Relaxed surfaces of Ba3O10NbKHf2 (Amm2)

Miller indices refer to the conventional cell with roughly a = 30.2 Å, b = 5.8 Å, c = 5.8 Å. A slab's termination, or an adsorbate's site, needn't be the most stable one. Unless it was free, the lattice is the bulk crystal's, which may come from another functional.

A (100) slab (6 Ba, 4 Hf, 2 K, 2 Nb and 20 O atoms), relaxed in r2SCAN with the first 20 atoms held:
34
Lattice="4.1472 0 0 -0.0059 4.1472 0 0 0 43.2919" pbc="T T F"
O 0.016 2.003 13.919
O 2.138 4.128 13.919
Nb 4.051 0.096 14.067
O 0.059 4.083 15.886
K 2.031 2.113 16.021
O 2.081 2.063 18.623
Ba 0.002 4.14 18.73
O 0.005 2.067 20.705
Hf 2.079 2.065 20.683
O 2.075 4.139 20.705
O 2.079 2.065 22.815
Ba 0.003 4.138 22.833
O 0.005 2.066 24.91
Hf 2.08 2.065 24.907
O 2.076 4.139 24.91
O 2.079 2.065 27.007
Ba 0.003 4.138 27.007
O 0.005 2.066 29.105
Hf 2.08 2.065 29.108
O 2.076 4.139 29.105
K 2.011 2.133 7.902
O 0.066 4.076 8.04
Nb 4.054 0.093 9.846
O 0.021 2.007 9.99
O 2.135 4.123 9.99
Ba 2.03 2.114 11.963
O 0.076 4.065 11.962
O 2.079 2.065 31.199
Ba 0.003 4.139 31.176
O 0.006 2.065 33.315
Hf 2.079 2.065 33.341
O 2.077 4.138 33.315
Ba 0.001 4.14 35.271
O 2.08 2.064 35.382

A (011) slab (18 Ba, 12 Hf, 6 K, 6 Nb and 60 O atoms), relaxed in r2SCAN with the first 34 atoms held:
102
Lattice="4.1472 0 0 0 30.0939 0 0 0 26.2903" pbc="T T F"
Ba 2.11 0 12.047
K 2.11 4.06 12.048
K 2.11 26.033 12.048
O 2.06 6.662 12.097
Hf 2.062 8.723 12.095
O 4.136 8.745 12.094
O 2.062 10.855 12.096
Hf 2.062 12.947 12.096
O 4.136 12.949 12.095
O 2.062 15.047 12.095
Hf 2.062 17.147 12.096
O 4.136 17.144 12.095
O 2.062 19.239 12.096
O 4.136 21.349 12.094
Hf 2.062 21.371 12.095
O 2.06 23.432 12.097
O 4.125 1.958 12.157
O 4.125 28.136 12.157
Nb 0.091 2.106 14.064
Nb 0.091 27.988 14.064
O 4.059 0 14.243
O 1.998 1.958 14.18
O 4.077 3.925 14.225
Ba 4.134 6.77 14.168
O 2.061 8.745 14.169
Ba 4.132 10.873 14.17
O 2.06 12.949 14.169
Ba 4.132 15.047 14.17
O 2.06 17.144 14.169
Ba 4.132 19.221 14.17
O 2.061 21.349 14.169
Ba 4.134 23.324 14.168
O 4.077 26.169 14.225
O 1.998 28.136 14.18
O 4.138 8.774 7.924
O 4.137 12.966 7.946
O 4.137 17.128 7.946
O 4.138 21.32 7.924
K 2.129 4.215 7.964
Hf 2.064 8.752 8.045
O 2.064 10.884 7.998
Hf 2.063 12.952 8.02
O 2.063 15.047 7.985
Hf 2.063 17.142 8.02
O 2.064 19.21 7.998
Hf 2.064 21.341 8.045
K 2.129 25.879 7.964
Ba 2.126 0 8.102
O 4.132 1.871 8.072
O 4.132 28.223 8.072
O 2.064 6.736 8.234
O 2.064 23.358 8.234
Nb 0.085 2.122 9.916
Ba 4.141 6.769 9.927
Ba 4.137 10.876 9.899
Ba 4.136 15.047 9.885
Ba 4.137 19.218 9.899
Ba 4.141 23.325 9.927
Nb 0.085 27.972 9.916
O 2.032 1.946 10.043
O 4.104 3.952 10.02
O 2.063 8.852 10.015
O 2.063 12.966 9.993
O 2.063 17.128 9.993
O 2.063 21.242 10.015
O 4.104 26.142 10.02
O 2.032 28.148 10.043
O 4.092 0 10.117
Ba 2.094 0 16.165
O 4.091 1.949 16.224
K 2.104 3.998 16.224
K 2.104 26.096 16.224
O 4.091 28.145 16.224
O 2.055 6.643 16.344
Hf 2.056 8.727 16.302
O 4.131 8.748 16.28
O 2.057 10.847 16.326
Hf 2.058 12.95 16.299
O 4.132 12.946 16.292
O 2.058 15.047 16.307
Hf 2.058 17.144 16.299
O 4.132 17.148 16.292
O 2.057 19.247 16.326
O 4.131 21.346 16.28
Hf 2.056 21.367 16.302
O 2.055 23.451 16.344
Nb 0.08 2.02 18.093
Nb 0.08 28.074 18.093
O 1.94 1.918 18.181
Ba 4.118 6.752 18.16
Ba 4.129 10.897 18.222
Ba 4.13 15.047 18.23
Ba 4.129 19.197 18.222
Ba 4.118 23.342 18.16
O 1.94 28.176 18.181
O 2.06 12.941 18.346
O 2.06 17.153 18.346
O 3.993 0 18.417
O 4.011 3.813 18.433
O 2.064 8.676 18.358
O 2.064 21.418 18.358
O 4.011 26.281 18.433

A (111) slab (18 Ba, 12 Hf, 6 K, 6 Nb and 60 O atoms), relaxed in r2SCAN with the first 36 atoms held:
102
Lattice="4.1472 0 0 0.0059 30.3783 0 0 0 28.045" pbc="T T F"
O 2.066 12.827 11.928
O 4.131 28.146 12.008
Ba 4.138 14.905 12.215
Ba 2.116 30.101 12.167
O 4.125 1.647 12.543
O 2.066 16.983 12.501
K 2.11 3.745 12.722
Ba 4.138 19.04 12.785
O 2.06 6.316 13.126
O 2.067 21.148 13.075
Ba 4.14 23.104 13.344
Hf 2.062 8.357 13.405
O 4.136 8.379 13.407
O 2.062 10.469 13.697
O 4.083 25.915 13.788
Nb 0.097 27.739 13.877
Hf 2.062 12.541 13.982
O 4.136 12.544 13.982
O 2.003 27.869 14.012
O 2.062 14.622 14.269
O 4.065 29.801 14.342
O 1.998 1.371 14.547
Nb 0.091 1.534 14.452
Hf 2.062 16.703 14.556
O 4.136 16.7 14.555
O 2.062 18.775 14.841
O 4.077 3.313 14.86
Hf 2.062 20.887 15.132
O 4.136 20.865 15.128
Ba 4.134 6.139 15.192
O 2.06 22.928 15.415
O 2.061 8.095 15.463
K 2.11 25.512 15.721
Ba 4.132 10.204 15.754
O 2.06 12.261 16.037
O 4.125 27.579 16.117
O 0.008 28.752 8.04
Ba 2.131 0.119 8.266
Ba 4.139 15.701 8.31
O 2.066 17.529 8.365
O 4.13 2.08 8.465
K 2.122 4.323 8.741
Ba 4.14 19.693 8.78
O 2.067 21.67 8.927
O 4.139 8.978 9.248
O 2.066 6.866 9.331
Hf 2.065 8.832 9.39
Ba 4.145 23.702 9.413
O 2.065 11.073 9.607
O 4.139 13.3 9.63
O 4.143 26.32 9.78
Nb 0.106 28.175 9.773
O 2.065 15.188 9.948
Hf 2.065 12.971 9.983
O 2.04 28.379 9.978
Nb 0.089 2.05 10.32
O 4.11 30.332 10.267
O 2.034 1.892 10.429
Hf 2.065 17.295 10.431
O 4.139 17.258 10.407
O 4.11 3.878 10.674
O 2.066 19.336 10.665
O 4.141 21.398 10.983
Hf 2.067 21.457 10.984
Ba 4.143 6.598 11.087
O 2.068 23.498 11.178
O 2.064 8.791 11.341
K 2.121 26.148 11.649
Ba 4.137 10.634 11.692
Ba 2.116 29.55 16.21
Ba 4.134 14.172 16.482
O 4.109 1.051 16.58
O 2.061 16.431 16.617
K 2.121 3.175 16.86
Ba 4.134 18.424 17.014
O 2.057 5.704 17.161
O 2.061 20.489 17.168
O 4.133 7.745 17.5
Hf 2.059 7.829 17.581
Ba 4.128 22.531 17.638
O 2.059 9.857 17.746
O 4.133 11.869 18.04
Nb 0.128 27.422 18.017
O 1.998 27.418 17.966
Hf 2.06 11.999 18.303
O 2.06 14.094 18.339
O 1.976 0.755 18.491
Nb 0.111 0.919 18.45
Hf 2.061 16.124 18.57
O 4.134 16.153 18.635
O 4.069 25.739 18.745
O 4.045 29.222 18.677
O 2.059 18.211 18.897
O 4.058 2.598 19.049
Ba 4.131 5.674 19.147
Hf 2.059 20.281 19.132
O 4.132 20.303 19.229
O 2.057 22.337 19.221
O 2.061 7.287 19.551
Ba 4.133 9.798 19.88
K 2.015 24.778 20.025
O 2.06 11.261 20.102

A (111) slab (18 Ba, 12 Hf, 6 K, 6 Nb and 60 O atoms), relaxed in r2SCAN with the first 49 atoms held:
102
Lattice="4.1472 0 0 0.0059 30.3783 0 0 0 29.859" pbc="T T F"
Ba 4.145 23.671 12.226
Hf 2.068 8.923 12.288
O 4.142 8.945 12.289
O 2.068 11.035 12.579
O 4.089 26.481 12.671
Nb 0.102 28.305 12.76
Hf 2.068 13.107 12.865
O 4.142 13.11 12.864
O 2.009 28.436 12.894
O 2.068 15.188 13.151
O 4.07 30.367 13.224
Nb 0.097 2.1 13.335
O 2.003 1.937 13.429
Hf 2.068 17.269 13.438
O 4.142 17.266 13.437
O 4.083 3.88 13.742
O 2.068 19.341 13.724
O 4.142 21.432 14.01
Hf 2.068 21.453 14.014
Ba 4.14 6.706 14.075
O 2.067 8.662 14.345
O 2.066 23.494 14.298
Ba 4.138 10.77 14.636
K 2.116 26.078 14.604
O 2.066 12.827 14.919
O 4.131 28.146 14.999
Ba 4.138 14.905 15.206
Ba 2.116 30.101 15.157
O 4.125 1.647 15.534
O 2.066 16.983 15.492
K 2.11 3.745 15.712
Ba 4.138 19.04 15.776
O 2.06 6.316 16.117
O 2.067 21.148 16.066
Ba 4.14 23.104 16.334
Hf 2.062 8.357 16.396
O 4.136 8.379 16.397
O 2.062 10.469 16.687
O 4.083 25.915 16.779
Nb 0.097 27.739 16.868
Hf 2.062 12.541 16.973
O 4.136 12.544 16.973
O 2.003 27.869 17.003
O 2.062 14.622 17.259
O 4.065 29.801 17.333
Nb 0.091 1.534 17.443
O 1.998 1.371 17.537
Hf 2.062 16.703 17.547
O 4.136 16.7 17.545
O 2.07 7.595 8.229
O 4.143 9.608 8.207
Hf 2.069 9.592 8.278
O 2.069 11.686 8.519
Hf 2.068 13.715 8.838
O 4.142 13.738 8.78
O 2.068 15.788 9.083
O 4.142 17.848 9.336
Hf 2.068 17.851 9.406
Ba 4.144 7.341 9.649
O 2.069 19.9 9.676
O 4.143 22.002 9.895
Hf 2.069 22.011 10.018
O 2.068 9.386 10.256
Ba 4.142 11.385 10.43
O 2.068 23.967 10.523
K 2.155 26.468 10.548
O 2.068 13.438 10.794
Ba 4.142 15.515 10.968
O 4.123 28.801 10.958
Ba 2.133 0.238 11.213
O 2.068 17.553 11.358
O 4.111 2.151 11.473
Ba 4.142 19.635 11.545
K 2.128 4.305 11.767
O 2.069 21.615 11.951
O 2.068 6.848 12.108
O 4.074 3.334 17.898
O 2.062 18.766 17.896
Ba 4.133 6.26 18.012
O 4.136 20.841 18.145
Hf 2.062 20.872 18.181
O 2.066 7.98 18.444
O 2.06 22.92 18.495
Ba 4.134 10.311 18.629
K 2.113 25.528 18.687
O 2.064 12.206 19.008
O 4.092 27.568 18.99
Ba 4.134 14.392 19.192
Ba 2.103 29.468 19.181
O 4.092 0.996 19.566
O 2.064 16.383 19.587
Ba 4.133 18.462 19.768
K 2.148 2.91 20.232
O 2.07 20.615 20.216
Ba 4.124 22.577 20.307
Nb 0.103 27.143 20.827
O 4.022 25.311 20.912
O 1.955 27.219 20.852
O 1.962 0.504 21.413
Nb 0.086 0.607 21.444
O 3.996 28.962 21.593
O 4.013 2.195 22.203

A (120) slab (24 Ba, 16 Hf, 8 K, 8 Nb and 80 O atoms), relaxed in r2SCAN with the first 62 atoms held:
136
Lattice="5.8692 0 0 2.9346 30.2363 0 0 0 29.6886" pbc="T T F"
O 1.456 12.746 12.226
O 4.39 12.747 12.225
Nb 6.006 27.856 12.225
Ba 2.991 29.952 12.429
O 5.752 29.952 12.429
Nb 3.071 1.812 12.633
O 4.39 16.922 12.632
O 7.325 16.922 12.632
O 2.844 3.623 12.809
K 5.925 3.757 12.822
O 4.391 21.107 13.039
O 7.326 21.107 13.041
O 5.854 6.347 13.075
Ba 2.924 6.454 13.085
Hf 5.857 8.398 13.274
Ba 2.922 10.538 13.483
O 5.857 10.519 13.481
Hf 5.857 12.602 13.684
O 4.339 27.858 13.733
O 7.273 27.865 13.662
Ba 2.922 14.692 13.887
O 5.857 14.692 13.887
O 4.339 1.527 14.041
O 1.404 1.52 14.113
Hf 5.857 16.783 14.091
Ba 2.922 18.847 14.292
O 5.857 18.865 14.294
Hf 5.857 20.986 14.5
O 1.457 8.277 14.734
O 4.391 8.277 14.736
Ba 2.924 22.93 14.689
O 5.854 23.037 14.7
K 5.925 25.627 14.952
O 2.844 25.762 14.965
O 1.456 12.463 15.142
O 4.39 12.462 15.143
Nb 3.071 27.572 15.141
Ba 5.925 29.668 15.346
O 8.687 29.668 15.346
Nb 6.006 1.528 15.55
O 4.39 16.638 15.549
O 7.325 16.638 15.549
O 5.778 3.339 15.726
K 2.99 3.473 15.739
O 2.92 6.063 15.991
Ba 5.858 6.17 16.002
O 4.391 20.823 15.957
O 7.326 20.823 15.955
Hf 2.923 8.114 16.191
O 2.922 10.235 16.398
Ba 5.857 10.254 16.399
Hf 2.922 12.318 16.6
O 4.339 27.581 16.578
O 7.273 27.574 16.65
O 2.923 14.408 16.804
Ba 5.856 14.408 16.804
O 1.404 1.243 16.958
O 4.339 1.236 17.03
Hf 2.922 16.499 17.007
O 2.922 18.581 17.21
Ba 5.857 18.563 17.208
Hf 2.923 20.702 17.417
O 4.647 28.494 8.163
O 1.632 2.116 8.567
O 8.379 26.8 8.775
K 5.908 26.233 8.88
O 5.633 0.093 9.349
O 4.752 8.724 9.305
Nb 3.253 28.342 9.295
Ba 3.041 0.044 9.522
O 7.025 13.026 9.586
K 2.999 4.194 9.713
Nb 0.305 2.076 9.77
O 5.636 3.828 9.783
O 7.016 17.171 9.998
Ba 5.932 6.691 10.191
O 2.704 6.75 10.225
Hf 3.14 8.717 10.387
O 4.781 21.441 10.424
O 2.958 10.848 10.456
Ba 5.849 10.842 10.482
Hf 2.687 12.904 10.737
O 3.081 14.997 10.821
Ba 5.817 14.991 10.836
O 7.225 28.234 10.843
O 4.307 28.133 10.864
Hf 2.687 17.06 11.139
O 4.301 1.785 11.18
O 2.943 19.146 11.245
O 1.389 1.793 11.271
Ba 5.871 19.147 11.3
Hf 3.194 21.257 11.521
O 1.268 8.686 11.642
O 2.726 23.203 11.737
Ba 5.972 23.223 11.876
K 2.969 25.871 11.883
O 4.188 8.546 12.02
O 5.806 26.026 11.994
O 1.253 8.005 17.443
O 2.959 22.749 17.714
Ba 5.809 22.712 17.736
O 4.2 8.06 17.837
O 4.573 12.234 17.896
K 2.976 25.382 17.861
O 5.59 25.619 18.131
Nb 6.139 27.37 18.118
O 1.615 12.108 18.226
O 4.57 16.314 18.295
Ba 2.983 29.396 18.281
O 5.567 29.365 18.445
Nb 3.195 1.167 18.5
O 1.613 16.355 18.636
O 7.117 20.564 18.662
O 5.633 5.882 18.838
O 2.653 2.88 18.864
K 5.886 3.246 18.922
Ba 2.982 5.813 18.881
O 4.199 20.374 19.033
Hf 6.069 7.848 19.073
O 7.46 27.363 19.332
Ba 2.925 9.941 19.412
O 5.879 9.944 19.387
Hf 5.658 12.034 19.496
O 4.502 0.923 19.705
O 6.034 14.089 19.83
Ba 2.896 14.09 19.88
Hf 5.66 16.178 19.901
O 1.805 7.632 20.145
Ba 2.939 18.237 20.216
O 5.885 18.229 20.206
Hf 6.086 20.344 20.301
Ba 3.025 22.335 20.54
O 5.587 22.258 20.469
O 4.104 11.918 20.621
O 4.109 16.059 21.03
O 7.711 20.336 21.38
